Relaxed structures: Fm-3m K2Te(110) on F-43m ZnSe(110)

1 cell of K2Te(110) on 2 of ZnSe(110), with [1-10] along [001]; the film is strained by −1.8% and −1.8% in the plane and +1.5% along its normal. The learned potential PET-MAD placed the film on the substrate, for up to three pairs of terminations. DFT then relaxed up to 6 Å on each side of the interface, with the rest of the substrate held and the rest of the film rigid, and the same atoms of each slab alone.

The interface (14 K, 20 Se, 7 Te and 20 Zn atoms), relaxed in r2SCAN+rVV10:
61
Lattice="0 5.6447 0 -7.9828 0 0 0 0 51.84" pbc="T T F"
Se -3.995 4.357 6.743
Se -0.003 4.357 6.743
Zn -5.992 3.236 7.376
Zn -2 3.236 7.376
Zn -3.991 5.633 8.812
Zn 0.001 5.633 8.812
Se -5.988 1.408 8.913
Se -1.996 1.408 8.913
Zn -5.986 2.833 10.912
Zn -1.994 2.833 10.912
Se -3.991 4.252 10.868
Se 0 4.252 10.868
Zn -3.991 0 12.881
Zn 0 0 12.881
Se -5.987 1.411 12.881
Se -1.996 1.411 12.881
Zn -5.987 2.822 14.877
Zn -1.996 2.822 14.877
Se -3.991 4.234 14.877
Se 0 4.234 14.877
Zn -3.991 0 16.873
Zn 0 0 16.873
Se -5.987 1.411 16.873
Se -1.996 1.411 16.873
Zn -5.987 2.822 18.868
Zn -1.996 2.822 18.868
Se -3.991 4.234 18.868
Se 0 4.234 18.868
Zn -3.994 0.023 20.826
Se -6.004 1.414 20.859
Se -1.979 1.408 20.852
Zn -7.98 5.615 20.906
Zn -1.919 2.826 22.843
Se -3.995 4.157 22.761
Zn -6.065 2.815 22.867
Se -7.981 4.297 22.99
Zn -3.987 0.34 24.248
Se -2.015 1.48 24.843
Se -5.964 1.461 24.872
Zn -0.011 0.079 25.079
Te -0.095 5.157 27.74
K -6.109 2.402 27.798
K -2.113 2.409 27.769
K -6.097 5.222 30.634
K -2.071 5.225 30.629
Te -4.086 2.4 30.664
K -6.058 2.402 33.545
K -2.114 2.404 33.545
Te -0.095 5.226 33.546
Te -4.086 2.403 36.463
K -6.106 5.226 36.461
K -2.067 5.224 36.462
K -6.058 2.402 39.379
K -2.114 2.404 39.378
Te -0.095 5.226 39.379
K -6.104 5.229 42.25
K -2.074 5.227 42.246
Te -4.092 2.407 42.338
K -6.216 2.409 45.129
K -1.981 2.415 45.139
Te -0.105 5.234 45.068

The strained slab of Fm-3m K2Te(110) alone (14 K and 7 Te atoms), relaxed in r2SCAN+rVV10:
21
Lattice="0 5.6447 0 -7.9828 0 0 0 0 30.72" pbc="T T F"
K -6.227 2.416 6.712
K -1.993 2.426 6.676
Te -0.117 5.244 6.762
Te -4.099 2.418 9.492
K -6.111 5.234 9.578
K -2.078 5.235 9.587
K -6.057 2.4 12.451
K -2.113 2.402 12.45
Te -0.094 5.224 12.451
Te -4.085 2.401 15.368
K -6.105 5.224 15.367
K -2.066 5.223 15.368
K -6.057 2.4 18.284
K -2.113 2.402 18.284
Te -0.094 5.224 18.285
Te -4.09 2.405 21.243
K -6.102 5.227 21.155
K -2.072 5.225 21.152
K -6.214 2.407 24.034
K -1.98 2.413 24.044
Te -0.103 5.232 23.973
